Relaxed structures from a DFT study of these cases:
- Mg on In's site with added H near the interface of amorphous HfO2 on amorphous In2O3
- Mg on In's site near the interface of amorphous HfO2 on amorphous In2O3

They can include metastable forms and reference structures, such as a clean host or a free molecule. Learned potentials proposed many of the starting structures, and made any amorphous part.

A periodic cell (Hf40In51MgO158, charge +1), relaxed in r2SCAN:
250
Lattice="11 0 0 0 11 0 0 0 26.2338" pbc="T T T"
O 10.881 9.511 0.024
Hf 7.709 8.171 0.215
Hf 5.561 5.522 0.328
O 9.514 7.166 0.262
O 5.845 9.501 0.251
O 10.983 4.59 0.426
O 3.875 6.498 0.534
In 9.827 0.257 0.626
O 1.068 0.846 0.576
In 1.803 5.711 0.583
O 7.731 0.898 0.738
O 2.714 3.705 1
O 2.788 9.676 1.145
In 5.731 0.376 1.387
In 0.76 2.92 1.415
In 4.351 8.325 1.446
O 3.776 1.295 1.595
O 6.483 7.228 1.649
O 8.666 9.364 1.666
O 9.903 2.001 1.892
In 10.709 8.356 1.913
In 7.929 2.892 2.045
O 5.561 4.643 2.104
O 1.484 7.25 2.099
In 2.128 0.168 2.471
O 6.098 2.047 2.637
In 4.184 3.093 2.703
O 1.009 4.786 2.91
O 8.227 4.738 3.071
O 0.203 10.199 3.085
O 5.614 10.173 3.2
O 1.367 1.974 3.293
In 7.48 9.195 3.327
O 4.259 7.504 3.417
In 6.455 5.967 3.468
In 10.138 5.354 3.615
O 9.997 7.469 3.733
In 2.363 6.456 3.809
In 10.278 1.429 3.916
O 8.246 2.009 4.084
O 3.493 4.531 4.184
O 7.13 7.605 4.51
O 2.684 10.561 4.501
In 6.333 0.959 4.557
O 4.335 2.017 4.641
In 1.57 3.616 4.672
O 10.424 3.435 4.752
In 4.243 9.051 4.877
O 7.905 10.449 4.92
In 0.8 9.605 5.063
O 2.238 8.051 5.301
O 6.401 5.038 5.429
In 8.281 3.612 5.486
O 1.273 5.594 5.584
In 8.932 7.534 5.636
O 10.7 0.469 5.696
O 9.237 5.509 5.689
In 4.795 3.725 5.822
In 3.203 0.874 6.124
O 5.109 10.696 6.143
O 6.681 2.409 6.197
O 1.823 2.556 6.445
O 10.364 8.878 6.482
O 4.605 7.918 6.669
In 8.98 10.538 6.664
In 10.758 4.937 7.022
In 2.628 6.72 7.004
In 6.011 6.344 7.184
O 7.595 7.896 7.199
O 4.17 5.187 7.261
O 9.634 3.108 7.42
In 0.311 1.582 7.528
O 4.208 2.328 7.456
O 1.868 10.87 7.569
In 6.006 1.345 7.829
In 5.73 9.304 7.93
O 1.558 5.004 8.149
O 7.4 10.754 8.066
O 10.112 0.097 8.398
O 10.075 6.409 8.386
In 2.952 3.58 8.537
O 7.295 5.131 8.589
O 1.66 7.658 8.589
In 0.355 9.265 8.572
O 4.7 10.936 8.958
In 8.234 7.174 9.116
O 5.949 7.596 9.132
In 8.672 3.471 9.326
O 1.491 2.132 9.359
In 2.66 0.309 9.553
O 6.621 2.384 9.557
O 9.562 8.846 9.695
In 0.728 6.013 9.765
O 10.434 4.329 9.991
In 8.627 10.793 10.004
In 6.011 4.484 10.148
O 4.026 4.12 10.198
O 1.352 9.953 10.394
O 9.308 1.804 10.628
In 5.6 0.808 10.787
O 6.693 10.014 10.803
In 0.338 2.823 11.102
Mg 5.726 7.901 11.117
O 7.901 7.331 11.198
O 3.573 7.422 11.19
O 3.624 1.044 11.283
O 7.795 4.256 11.303
O 1.647 4.733 11.516
O 0.446 7.137 11.47
O 5.698 5.913 11.677
In 9.683 8.268 11.817
In 1.981 8.59 11.817
In 3.644 5.409 11.933
O 8.999 10.277 12.08
In 8.261 2.577 12.427
O 6.671 1.212 12.486
In 7.615 5.89 12.7
O 1.046 1.664 12.782
In 3.104 2.163 12.944
O 10.204 3.667 12.858
In 0.214 5.498 12.972
O 4.427 3.691 13.107
O 5.757 8.616 13.089
In 7.073 10.23 13.099
O 0.201 9.014 13.312
O 9.471 6.766 13.417
O 3.074 9.065 13.521
In 10.216 10.801 13.664
O 9.255 1.589 14.03
O 3.914 6.096 14.112
O 7.191 3.436 14.199
O 1.509 4.064 14.258
O 6.636 5.979 14.528
O 3.673 0.989 14.565
Hf 0.146 2.657 14.558
Hf 4.48 8.073 14.613
O 8.796 9.352 14.642
Hf 5.383 4.259 14.797
O 0.778 6.483 14.781
In 2.212 10.456 14.75
O 6.893 0.317 15.115
O 0.499 0.57 15.174
Hf 10.412 7.95 15.15
Hf 2.427 5.513 15.522
Hf 7.938 2.17 15.631
O 6.223 8.425 15.642
O 9.677 3.578 15.678
O 1.119 8.929 15.762
O 3.578 3.844 15.911
O 3.827 9.754 16.06
Hf 4.916 0.623 16.181
O 9.138 6.445 16.205
O 5.882 2.575 16.26
O 3.347 7.211 16.302
Hf 7.108 6.779 16.392
Hf 8.039 10.026 16.469
O 9.167 0.741 16.591
O 0.938 2.497 16.581
O 5.681 5.319 16.695
O 9.886 9.028 16.937
Hf 9.37 4.708 17.289
Hf 2.338 8.596 17.342
Hf 0.112 0.87 17.425
O 1.796 5.077 17.395
O 8.024 3.193 17.497
O 6.264 10.769 17.478
O 3.605 1.129 17.602
Hf 2.59 3.144 17.65
O 7.525 8.377 17.649
Hf 6.243 3.975 18.021
O 1.338 10.377 18.009
O 0.785 7.482 18.11
O 7.632 5.617 18.238
O 4.418 3.394 18.568
O 10.628 4.491 18.769
O 8.545 10.272 18.829
O 10.057 1.615 19.03
O 1.493 1.713 18.958
Hf 10.174 8.649 18.957
Hf 6.579 9.703 19.128
O 3.198 9.077 19.176
Hf 1.258 5.847 19.344
Hf 2.918 0.181 19.402
O 5.823 7.891 19.436
O 2.146 3.916 19.644
O 3.191 6.275 19.618
O 9.041 7.299 19.841
O 4.967 10.761 19.912
Hf 0.235 2.978 20.139
O 6.127 4.502 20.082
Hf 7.145 6.439 20.203
Hf 8.951 0.601 20.427
O 10.543 10.021 20.369
Hf 4.097 3.7 20.533
Hf 4.031 7.709 20.539
O 7.214 1.827 20.584
O 0.465 7.544 20.581
O 3.662 1.73 20.796
O 7.198 10.277 21.055
O 0.3 4.98 21.164
O 1.972 10.767 21.236
O 9.59 2.518 21.339
O 8.447 5.176 21.259
Hf 5.633 0.808 21.538
O 5.487 6.671 21.524
Hf 7.467 3.518 21.819
Hf 9.898 6.586 21.837
Hf 0.879 9.151 21.805
O 1.1 2.519 21.992
O 3.202 4.744 21.994
O 7.819 7.615 21.983
O 5.384 2.881 22.144
O 2.778 8.088 22.069
O 9.29 0.178 22.393
O 10.016 8.568 22.662
O 4.269 10.961 22.739
Hf 2.488 1.106 22.831
Hf 8.046 9.595 22.893
Hf 1.32 4.492 23.012
O 6.479 4.807 23.192
O 0.656 6.516 23.178
Hf 10.237 1.824 23.285
Hf 6.509 6.824 23.382
O 6.79 0.34 23.526
O 8.21 2.8 23.505
Hf 4.455 4.424 23.618
O 6.164 8.854 23.628
O 0.813 0.615 23.788
O 3.015 2.848 23.828
O 9.214 6.309 23.884
O 1.168 9.061 23.867
O 10.755 3.702 23.998
O 4.581 6.456 23.989
Hf 2.64 7.333 24.041
O 2.497 5.255 24.508
Hf 5.039 10.33 24.54
Hf 10.472 7.901 24.701
O 8.582 9.045 24.81
O 3.139 0.453 24.876
O 3.538 8.937 24.934
O 9.377 1.163 25.027
Hf 7.444 1.801 25.104
In 9.403 4.785 25.338
O 6.901 6.577 25.426
O 4.986 3.914 25.514
O 5.491 1.16 25.582
O 1.27 7.367 25.618
Hf 1.802 10.113 25.596
In 3.556 2.27 25.883
O 7.848 3.623 26.19

A periodic cell (Hf40In51MgO158, charge +1), relaxed in r2SCAN:
250
Lattice="11 0 0 0 11 0 0 0 26.2338" pbc="T T T"
O 10.878 9.474 0.05
O 9.532 7.105 0.247
Hf 7.722 8.121 0.233
O 5.88 9.427 0.226
Hf 5.539 5.455 0.316
O 0.037 4.555 0.419
O 1.089 0.826 0.593
In 1.825 5.702 0.577
O 3.893 6.46 0.589
In 9.889 0.248 0.651
O 7.771 0.829 0.781
O 2.757 3.669 1.035
O 2.819 9.641 1.142
In 5.765 0.278 1.421
In 0.798 2.912 1.45
In 4.397 8.299 1.507
O 3.819 1.252 1.649
O 6.498 7.161 1.7
O 8.624 9.205 1.773
O 9.924 1.984 1.942
In 10.683 8.306 1.951
In 7.926 2.803 2.051
O 5.647 4.482 2.056
O 1.438 7.2 2.098
In 2.127 0.136 2.462
O 6.145 1.889 2.746
In 4.245 3.019 2.785
O 8.389 4.74 2.752
O 1.036 4.713 2.968
O 5.542 9.915 3.105
O 0.195 10.176 3.072
O 1.376 1.939 3.321
In 6.662 5.773 3.355
O 4.191 7.439 3.434
In 7.42 9.007 3.436
In 10.157 5.272 3.642
In 2.337 6.427 3.802
O 10.048 7.412 3.838
In 10.295 1.474 3.966
O 8.27 2.083 4.2
O 3.575 4.471 4.265
O 2.639 10.616 4.54
O 7.181 7.345 4.631
In 6.363 0.94 4.705
In 1.67 3.563 4.694
O 4.377 1.976 4.762
In 4.149 9.057 4.788
O 10.526 3.424 4.944
O 7.868 10.402 4.909
In 0.778 9.643 5.05
O 6.462 4.774 5.287
O 2.201 8.074 5.299
O 9.162 5.417 5.639
O 1.38 5.581 5.617
O 10.645 0.499 5.735
In 8.306 3.457 5.776
In 9.188 7.456 5.815
In 4.839 3.638 5.994
O 5.082 10.583 6.058
In 3.253 0.824 6.251
O 6.697 2.228 6.442
O 1.874 2.585 6.53
In 6.264 6.485 6.527
O 4.643 7.854 6.542
O 10.412 8.985 6.531
In 8.908 10.525 6.7
In 10.811 4.869 6.918
In 2.678 6.754 6.998
O 7.612 8.093 7.132
O 4.409 5.296 7.39
In 0.304 1.627 7.54
O 4.206 2.306 7.617
O 9.61 3.199 7.592
O 1.857 10.96 7.679
In 5.635 9.307 7.82
O 10.029 6.531 8.041
O 1.57 5.04 8.19
O 7.379 10.694 8.176
In 5.989 1.308 8.258
O 10.083 0.191 8.393
O 7.321 5.466 8.385
O 1.68 7.758 8.526
In 2.88 3.55 8.627
In 0.469 9.444 8.582
O 4.602 10.806 8.874
In 8.269 7.364 9.015
O 5.848 7.79 9.258
O 1.429 2.184 9.409
O 6.583 2.865 9.415
In 8.494 3.797 9.449
In 5.513 5.639 9.413
In 0.547 6.225 9.557
In 2.806 0.43 9.721
O 9.636 8.957 9.684
In 8.707 0.012 10.004
O 4.138 4.26 10.144
O 10.266 4.641 10.21
O 1.413 10.093 10.47
O 9.361 1.985 10.653
O 6.709 0.329 10.794
In 0.299 2.958 11.066
O 7.92 7.392 11.079
O 3.692 1.613 11.248
In 5.473 2.805 11.199
O 3.433 7.411 11.187
Mg 5.367 7.993 11.203
O 7.494 4.172 11.448
O 0.427 7.161 11.382
O 5.623 6.045 11.522
O 1.691 4.617 11.628
In 9.656 8.297 11.78
In 1.936 8.619 11.835
In 3.61 5.472 11.971
O 6.738 1.121 12.073
O 8.897 10.295 12.057
In 8.406 2.66 12.486
In 7.502 5.976 12.563
O 0.856 1.557 12.748
In 0.137 5.554 12.83
O 10.243 3.696 12.943
O 4.558 3.65 12.992
O 5.748 8.753 12.998
In 2.892 2.316 13.084
O 0.177 9.039 13.241
In 7.138 10.221 13.284
O 9.428 6.811 13.352
In 10.413 10.948 13.37
O 3.084 9.089 13.514
O 9.23 1.528 14.039
O 3.974 6.05 14.098
O 7.085 3.222 14.153
O 1.663 3.809 14.249
O 6.727 5.882 14.495
O 3.631 1.035 14.577
Hf 0.108 2.631 14.626
Hf 4.495 8.103 14.628
O 8.772 9.316 14.636
O 0.763 6.367 14.676
Hf 5.428 4.253 14.815
In 2.223 10.44 14.808
O 6.861 0.33 15.081
Hf 10.423 7.978 15.102
O 0.477 0.533 15.166
Hf 2.43 5.481 15.488
O 6.212 8.379 15.645
Hf 7.937 2.154 15.683
O 9.62 3.586 15.662
O 1.183 8.805 15.679
O 3.627 3.843 15.893
O 3.867 9.736 16.031
Hf 4.898 0.611 16.186
O 9.207 6.482 16.219
O 5.906 2.561 16.323
O 3.346 7.18 16.251
Hf 7.149 6.796 16.382
Hf 8.076 9.998 16.47
O 9.131 0.753 16.603
O 0.867 2.463 16.623
O 5.73 5.315 16.667
O 9.994 9.211 16.882
Hf 9.373 4.716 17.306
O 1.775 5.05 17.346
Hf 2.278 8.509 17.346
Hf 0.095 0.772 17.418
O 6.254 10.694 17.437
O 8.043 3.19 17.535
O 3.635 1.147 17.61
Hf 2.572 3.112 17.651
O 7.713 8.327 17.695
O 1.493 10.385 17.86
Hf 6.245 3.968 18.022
O 0.699 7.455 18.111
O 7.644 5.603 18.232
O 4.393 3.438 18.548
O 10.62 4.449 18.777
Hf 9.979 8.586 18.848
O 8.503 10.296 18.813
O 1.493 1.653 18.95
O 10.069 1.545 19.038
Hf 6.57 9.644 19.103
O 3.169 9.014 19.169
Hf 2.917 0.123 19.382
Hf 1.22 5.812 19.367
O 5.826 7.822 19.394
O 2.125 3.873 19.624
O 3.161 6.238 19.586
O 9.034 7.194 19.886
O 4.961 10.692 19.894
Hf 0.234 2.913 20.142
O 6.128 4.449 20.086
Hf 7.134 6.382 20.227
O 10.533 9.899 20.251
Hf 8.937 0.561 20.426
Hf 4.088 3.646 20.527
Hf 4.029 7.654 20.517
O 7.204 1.765 20.585
O 0.479 7.416 20.618
O 3.674 1.676 20.762
O 7.188 10.205 21.045
O 0.293 4.895 21.182
O 1.946 10.722 21.215
O 9.583 2.458 21.339
O 8.435 5.103 21.276
Hf 5.62 0.743 21.528
O 5.473 6.629 21.53
Hf 0.856 9.077 21.745
Hf 7.454 3.453 21.83
Hf 9.892 6.506 21.846
O 1.096 2.449 21.995
O 3.189 4.683 21.99
O 7.805 7.549 21.997
O 2.774 8.033 22.043
O 5.37 2.822 22.14
O 9.322 0.092 22.369
O 10.011 8.5 22.639
O 4.26 10.911 22.74
Hf 2.473 1.04 22.847
Hf 8.039 9.528 22.887
Hf 1.309 4.422 23.035
O 6.471 4.745 23.198
O 0.643 6.44 23.211
Hf 10.231 1.76 23.289
Hf 6.507 6.761 23.403
O 6.786 0.272 23.521
O 8.196 2.697 23.494
Hf 4.444 4.357 23.615
O 6.16 8.79 23.627
O 0.815 0.575 23.824
O 3.001 2.786 23.84
O 1.16 9.019 23.827
O 9.201 6.253 23.897
O 10.734 3.638 24.007
O 4.581 6.389 24.011
Hf 2.637 7.284 24.01
O 2.497 5.207 24.515
Hf 5.047 10.271 24.546
Hf 10.475 7.851 24.69
O 8.584 8.982 24.809
O 3.149 0.393 24.901
O 3.54 8.883 24.904
O 9.382 1.08 25.03
Hf 7.46 1.726 25.116
In 9.415 4.758 25.386
O 4.983 3.846 25.506
O 6.892 6.519 25.457
O 5.514 1.086 25.624
O 1.303 7.377 25.608
Hf 1.812 10.026 25.594
In 3.562 2.205 25.92
O 7.875 3.525 26.168

A periodic cell (Hf40In51MgO158, charge +2, net moment 1 μB), relaxed in r2SCAN:
250
Lattice="11 0 0 0 11 0 0 0 26.2338" pbc="T T T"
O 10.87 9.438 0.058
Hf 7.713 8.102 0.222
O 5.878 9.414 0.219
Hf 5.553 5.43 0.321
O 9.528 7.107 0.29
O 0.011 4.517 0.448
In 1.868 5.589 0.48
O 1.068 0.766 0.587
O 3.898 6.42 0.627
In 9.829 0.183 0.656
O 7.748 0.82 0.771
O 2.726 3.61 1.018
O 2.748 9.53 1.2
In 0.765 2.798 1.319
In 5.771 0.26 1.421
In 4.435 8.286 1.503
O 3.817 1.213 1.646
O 6.491 7.145 1.694
O 8.597 9.24 1.762
O 9.893 1.939 1.931
In 10.627 8.307 1.946
In 7.908 2.813 2.047
O 5.653 4.45 2.064
O 1.412 7.084 2.096
In 2.12 0.124 2.462
O 8.37 4.761 2.721
O 6.151 1.858 2.757
In 4.248 2.987 2.784
O 1.079 4.968 2.935
O 5.519 9.871 3.071
O 0.219 10.133 3.058
O 1.377 2.01 3.25
In 6.643 5.781 3.359
O 4.224 7.443 3.449
In 7.417 9.025 3.446
In 10.123 5.298 3.616
O 10.045 7.427 3.821
In 2.437 6.436 3.881
In 10.288 1.532 3.961
O 8.269 2.155 4.226
O 3.579 4.478 4.241
O 2.636 10.652 4.537
O 7.201 7.355 4.629
In 6.372 0.985 4.735
In 1.692 3.59 4.673
O 4.377 2.009 4.772
O 10.581 3.498 4.819
In 4.16 9.094 4.785
O 7.869 10.445 4.889
In 0.786 9.672 5.057
O 6.454 4.802 5.292
O 2.217 8.098 5.298
O 9.19 5.429 5.638
O 1.436 5.585 5.648
O 10.642 0.53 5.706
In 8.277 3.511 5.809
In 9.202 7.467 5.823
In 4.838 3.661 6.021
O 5.091 10.614 6.045
In 3.256 0.845 6.264
O 6.68 2.267 6.468
O 1.861 2.589 6.494
In 6.267 6.516 6.539
O 4.651 7.891 6.539
O 10.413 9.01 6.516
In 8.904 10.544 6.69
In 10.843 4.902 6.929
In 2.708 6.782 7.036
O 7.627 8.122 7.128
O 4.441 5.334 7.39
In 0.312 1.636 7.534
O 9.635 3.221 7.545
O 4.19 2.33 7.632
O 1.849 10.967 7.666
In 5.646 9.331 7.826
O 10.057 6.564 8.032
O 1.598 5.056 8.206
O 7.373 10.723 8.162
In 5.982 1.334 8.292
O 10.079 0.207 8.375
O 7.344 5.485 8.366
O 1.687 7.777 8.538
In 0.466 9.455 8.585
In 2.88 3.557 8.681
O 4.588 10.825 8.855
In 8.287 7.38 9.011
O 5.862 7.803 9.255
O 1.42 2.186 9.407
O 6.566 2.926 9.404
In 8.499 3.808 9.447
In 5.549 5.642 9.427
In 0.57 6.23 9.577
In 2.801 0.437 9.728
O 9.635 8.98 9.681
In 8.713 0.026 9.998
O 4.149 4.289 10.157
O 10.273 4.64 10.173
O 1.409 10.104 10.47
O 9.353 2.004 10.638
O 6.711 0.371 10.757
In 0.295 2.969 11.07
O 7.944 7.379 11.069
O 3.69 1.643 11.232
In 5.48 2.835 11.212
O 3.426 7.423 11.179
Mg 5.355 8.006 11.202
O 7.494 4.187 11.449
O 0.42 7.177 11.388
O 5.628 6.065 11.53
O 1.681 4.652 11.599
In 9.653 8.312 11.784
In 1.934 8.631 11.841
In 3.608 5.491 11.978
O 6.734 1.133 12.051
O 8.889 10.31 12.051
In 8.405 2.671 12.484
In 7.505 5.99 12.572
O 0.855 1.568 12.746
In 0.141 5.568 12.84
O 10.242 3.711 12.933
O 4.55 3.663 12.995
O 5.752 8.762 12.998
In 2.893 2.316 13.086
O 0.179 9.051 13.241
In 7.135 10.235 13.284
O 9.429 6.826 13.361
In 10.402 10.952 13.382
O 3.087 9.091 13.517
O 9.23 1.542 14.036
O 7.078 3.224 14.148
O 3.974 6.061 14.103
O 1.661 3.824 14.236
O 6.729 5.886 14.503
O 3.63 1.037 14.576
Hf 0.11 2.641 14.622
Hf 4.5 8.114 14.638
O 8.777 9.337 14.627
O 0.763 6.374 14.684
Hf 5.426 4.259 14.819
In 2.222 10.441 14.81
O 6.857 0.339 15.08
Hf 10.42 7.984 15.1
O 0.479 0.541 15.165
Hf 2.432 5.489 15.492
Hf 7.937 2.162 15.681
O 9.62 3.595 15.658
O 6.228 8.388 15.653
O 1.181 8.807 15.681
O 3.621 3.846 15.894
O 3.872 9.741 16.028
Hf 4.897 0.614 16.186
O 9.208 6.488 16.227
O 5.907 2.567 16.325
O 3.347 7.187 16.257
Hf 7.15 6.796 16.388
Hf 8.07 10.003 16.465
O 9.127 0.757 16.599
O 0.864 2.47 16.621
O 5.729 5.317 16.672
O 9.992 9.222 16.874
Hf 9.378 4.717 17.307
Hf 0.094 0.772 17.411
O 1.775 5.056 17.353
Hf 2.264 8.505 17.351
O 6.249 10.688 17.436
O 8.047 3.193 17.535
O 3.635 1.15 17.612
Hf 2.57 3.114 17.649
O 7.732 8.325 17.709
O 1.496 10.387 17.855
Hf 6.245 3.965 18.022
O 0.686 7.458 18.127
O 7.644 5.601 18.236
O 4.39 3.44 18.55
O 10.621 4.441 18.785
Hf 9.944 8.581 18.83
O 8.494 10.301 18.812
O 1.491 1.651 18.947
O 10.069 1.532 19.041
Hf 6.564 9.64 19.102
O 3.166 9.007 19.171
Hf 2.913 0.119 19.375
Hf 1.218 5.806 19.373
O 5.83 7.813 19.4
O 2.123 3.867 19.632
O 3.16 6.225 19.602
O 9.045 7.173 19.896
O 4.957 10.687 19.893
Hf 0.231 2.901 20.139
O 6.133 4.436 20.092
Hf 7.138 6.369 20.226
O 10.52 9.871 20.252
Hf 8.938 0.547 20.428
Hf 4.083 3.643 20.526
Hf 4.028 7.65 20.517
O 7.205 1.75 20.595
O 0.497 7.388 20.649
O 3.675 1.67 20.764
O 7.183 10.19 21.05
O 0.286 4.874 21.196
O 1.942 10.708 21.212
O 9.585 2.439 21.347
O 8.436 5.09 21.285
Hf 5.614 0.735 21.523
O 5.471 6.613 21.532
Hf 0.849 9.063 21.745
Hf 7.458 3.44 21.833
Hf 9.898 6.489 21.849
O 1.096 2.431 21.999
O 3.188 4.669 22.008
O 7.809 7.53 22.008
O 5.371 2.813 22.146
O 2.783 8.029 22.055
O 9.323 0.07 22.374
O 10.015 8.477 22.654
O 4.261 10.899 22.746
Hf 2.469 1.016 22.841
Hf 8.041 9.507 22.885
Hf 1.31 4.396 23.029
O 6.475 4.727 23.212
O 0.655 6.414 23.228
Hf 10.234 1.732 23.289
Hf 6.489 6.747 23.395
O 6.791 0.256 23.532
O 8.21 2.696 23.506
Hf 4.455 4.326 23.614
O 6.158 8.774 23.63
O 0.814 0.542 23.818
O 3.014 2.753 23.843
O 1.159 8.983 23.845
O 9.221 6.226 23.922
O 10.757 3.6 24.033
O 4.569 6.363 24.014
Hf 2.636 7.263 24.005
O 2.49 5.172 24.537
Hf 5.043 10.251 24.542
Hf 10.477 7.816 24.701
O 8.587 8.96 24.814
O 3.14 0.349 24.922
O 3.54 8.848 24.927
O 9.382 1.062 25.04
Hf 7.455 1.701 25.102
In 9.405 4.699 25.366
O 4.976 3.83 25.516
O 6.887 6.508 25.453
O 5.506 1.068 25.62
O 1.308 7.34 25.639
Hf 1.808 9.977 25.602
In 3.586 2.17 25.905
O 7.853 3.512 26.171

A periodic cell (Hf40In51MgO158, net moment 1 μB), relaxed in r2SCAN:
250
Lattice="11 0 0 0 11 0 0 0 26.2338" pbc="T T T"
O 10.873 9.5 0.004
O 9.524 7.146 0.25
Hf 7.716 8.134 0.206
Hf 5.632 5.458 0.335
O 5.823 9.46 0.273
O 10.991 4.58 0.425
In 1.828 5.689 0.526
O 3.93 6.42 0.509
In 9.825 0.243 0.631
O 1.053 0.843 0.574
O 7.722 0.883 0.743
O 2.718 3.683 0.996
O 2.772 9.69 1.105
In 5.719 0.347 1.396
In 0.76 2.918 1.433
In 4.272 8.279 1.368
O 3.774 1.28 1.601
O 6.55 7.135 1.62
O 8.67 9.344 1.652
O 9.896 1.991 1.902
In 10.745 8.314 1.875
O 1.546 7.236 2.037
In 7.923 2.885 2.069
O 5.603 4.588 2.119
In 2.115 0.155 2.457
O 6.101 2.013 2.647
In 4.191 3.07 2.71
O 1.036 4.757 2.921
O 8.261 4.724 3.11
O 0.21 10.162 3.065
O 5.618 10.187 3.242
O 1.366 1.955 3.303
In 7.484 9.215 3.311
O 4.287 7.503 3.358
In 6.483 5.955 3.457
In 10.181 5.323 3.651
O 10.054 7.438 3.714
In 2.384 6.427 3.755
In 10.275 1.423 3.929
O 8.246 2.01 4.108
O 3.515 4.53 4.182
O 7.153 7.61 4.478
O 2.679 10.568 4.512
In 6.343 0.967 4.586
O 4.345 2.024 4.66
In 1.586 3.604 4.684
O 10.435 3.412 4.765
In 4.253 9.061 4.822
O 7.914 10.445 4.919
In 0.801 9.572 5.039
O 2.259 8.029 5.216
O 6.442 5.054 5.428
In 8.322 3.62 5.517
O 1.288 5.57 5.605
In 8.954 7.524 5.58
O 10.707 0.445 5.698
In 4.828 3.745 5.824
O 9.312 5.513 5.765
In 3.206 0.874 6.147
O 6.699 2.429 6.222
O 5.097 10.707 6.164
O 1.826 2.561 6.467
O 10.369 8.858 6.469
O 4.623 7.947 6.623
In 8.978 10.506 6.668
In 2.661 6.727 6.941
In 10.825 4.933 7.121
In 6.036 6.396 7.161
O 7.668 7.863 7.18
O 4.217 5.219 7.25
O 4.223 2.349 7.445
O 9.64 3.126 7.441
In 0.303 1.587 7.527
O 1.87 10.907 7.623
In 6.018 1.397 7.879
In 5.668 9.37 7.931
O 7.385 10.774 8.049
O 1.637 5.032 8.195
O 10.096 0.117 8.398
O 1.612 7.707 8.412
In 2.974 3.558 8.556
O 7.286 5.189 8.601
O 10.141 6.291 8.619
In 0.367 9.311 8.585
O 4.678 0.006 9.007
In 8.248 7.199 9.116
O 5.958 7.69 9.119
In 8.637 3.538 9.335
O 1.456 2.156 9.372
In 2.632 0.333 9.633
O 6.625 2.438 9.593
O 9.542 8.872 9.662
O 10.409 4.487 9.906
In 1.143 6.132 9.884
In 8.601 10.84 9.984
O 4.039 4.088 10.22
In 5.986 4.611 10.17
O 1.36 9.915 10.436
O 9.311 1.894 10.621
O 6.697 10.093 10.801
In 5.564 0.88 10.86
O 2.925 7.022 10.937
In 0.295 2.883 11.077
Mg 5.977 8.073 11.104
O 7.882 7.356 11.188
O 7.748 4.353 11.334
O 3.576 1.111 11.351
O 0.272 7.095 11.489
O 1.586 4.599 11.557
O 5.607 6.08 11.654
In 9.621 8.302 11.82
In 1.893 8.519 11.902
In 3.617 5.357 11.978
O 9.03 10.335 12.032
In 8.232 2.671 12.441
O 6.693 1.269 12.518
O 0.91 1.597 12.76
O 10.171 3.679 12.843
In 7.503 5.975 12.761
In 0.098 5.515 12.946
In 2.981 2.236 13.022
O 4.437 3.672 13.127
O 5.834 8.68 13.076
In 7.139 10.302 13.157
O 0.197 9.045 13.294
O 9.371 6.836 13.458
O 3.146 8.962 13.491
In 10.354 10.941 13.482
O 9.215 1.614 14.022
O 3.869 6.069 14.096
O 7.194 3.614 14.223
O 1.548 3.961 14.234
O 3.615 0.995 14.569
Hf 0.11 2.654 14.592
O 6.447 6.185 14.564
Hf 4.643 8.023 14.607
O 8.794 9.439 14.608
O 0.698 6.434 14.743
In 2.25 10.377 14.732
Hf 5.334 4.33 14.825
O 6.86 0.375 15.13
Hf 10.4 8.035 15.123
O 0.515 0.544 15.155
Hf 2.375 5.539 15.504
Hf 7.906 2.225 15.611
O 9.673 3.653 15.648
O 1.184 8.836 15.692
O 6.261 8.515 15.792
O 3.554 3.886 15.925
O 3.864 9.742 16.028
Hf 4.894 0.606 16.167
O 5.867 2.614 16.249
O 9.134 6.532 16.241
O 3.366 7.179 16.297
Hf 7.106 6.867 16.489
Hf 8.04 10.074 16.459
O 9.12 0.831 16.573
O 0.877 2.471 16.596
O 5.694 5.352 16.729
O 9.988 9.305 16.865
Hf 9.368 4.746 17.279
Hf 2.3 8.543 17.325
Hf 0.083 0.791 17.388
O 1.716 5.078 17.367
O 8.026 3.231 17.476
O 6.231 10.743 17.479
O 3.634 1.168 17.606
Hf 2.551 3.146 17.639
O 7.793 8.381 17.776
O 1.475 10.414 17.878
Hf 6.229 3.978 18.014
O 0.672 7.505 18.099
O 7.633 5.617 18.263
O 4.382 3.439 18.552
O 10.588 4.474 18.781
Hf 9.933 8.629 18.811
O 8.483 10.387 18.805
O 1.482 1.69 18.945
O 10.064 1.581 19.032
Hf 6.567 9.689 19.116
O 3.17 9.058 19.159
Hf 1.198 5.849 19.342
O 5.82 7.849 19.349
Hf 2.906 0.164 19.352
O 2.113 3.91 19.629
O 3.139 6.277 19.568
O 9.047 7.21 19.893
O 4.947 10.723 19.911
Hf 0.222 2.948 20.124
O 6.114 4.47 20.089
Hf 7.133 6.411 20.207
O 10.495 9.92 20.244
Hf 8.937 0.604 20.419
Hf 4.074 3.677 20.52
Hf 4.014 7.694 20.483
O 7.195 1.805 20.588
O 0.489 7.442 20.617
O 3.658 1.711 20.777
O 7.181 10.248 21.054
O 0.272 4.925 21.178
O 1.924 10.761 21.202
O 9.571 2.497 21.342
O 8.418 5.141 21.281
Hf 5.611 0.783 21.525
O 5.468 6.674 21.487
Hf 0.843 9.109 21.716
Hf 7.439 3.495 21.829
Hf 9.896 6.537 21.823
O 1.081 2.48 21.986
O 3.184 4.725 21.981
O 7.794 7.598 21.991
O 2.778 8.086 22.023
O 5.361 2.855 22.15
O 9.321 0.13 22.373
O 10.009 8.53 22.626
O 4.254 10.936 22.733
Hf 2.464 1.072 22.813
Hf 8.044 9.565 22.879
Hf 1.31 4.454 23.009
O 6.447 4.796 23.185
O 0.668 6.479 23.18
Hf 10.223 1.797 23.284
Hf 6.458 6.819 23.358
O 6.786 0.329 23.528
O 8.199 2.788 23.519
Hf 4.433 4.402 23.614
O 6.154 8.846 23.634
O 0.808 0.61 23.823
O 2.989 2.825 23.814
O 1.155 9.053 23.808
O 9.241 6.278 23.886
O 4.538 6.448 23.93
O 10.752 3.665 24.008
Hf 2.617 7.322 23.982
O 2.488 5.233 24.51
Hf 5.027 10.314 24.535
Hf 10.474 7.878 24.667
O 8.585 9.014 24.79
O 3.136 0.438 24.865
O 3.521 8.916 24.915
O 9.356 1.138 25.026
Hf 7.427 1.78 25.108
In 9.408 4.764 25.341
O 6.891 6.563 25.387
O 4.989 3.878 25.501
Hf 1.775 10.102 25.548
O 5.482 1.127 25.592
O 1.278 7.377 25.591
In 3.541 2.247 25.878
O 7.822 3.633 26.209
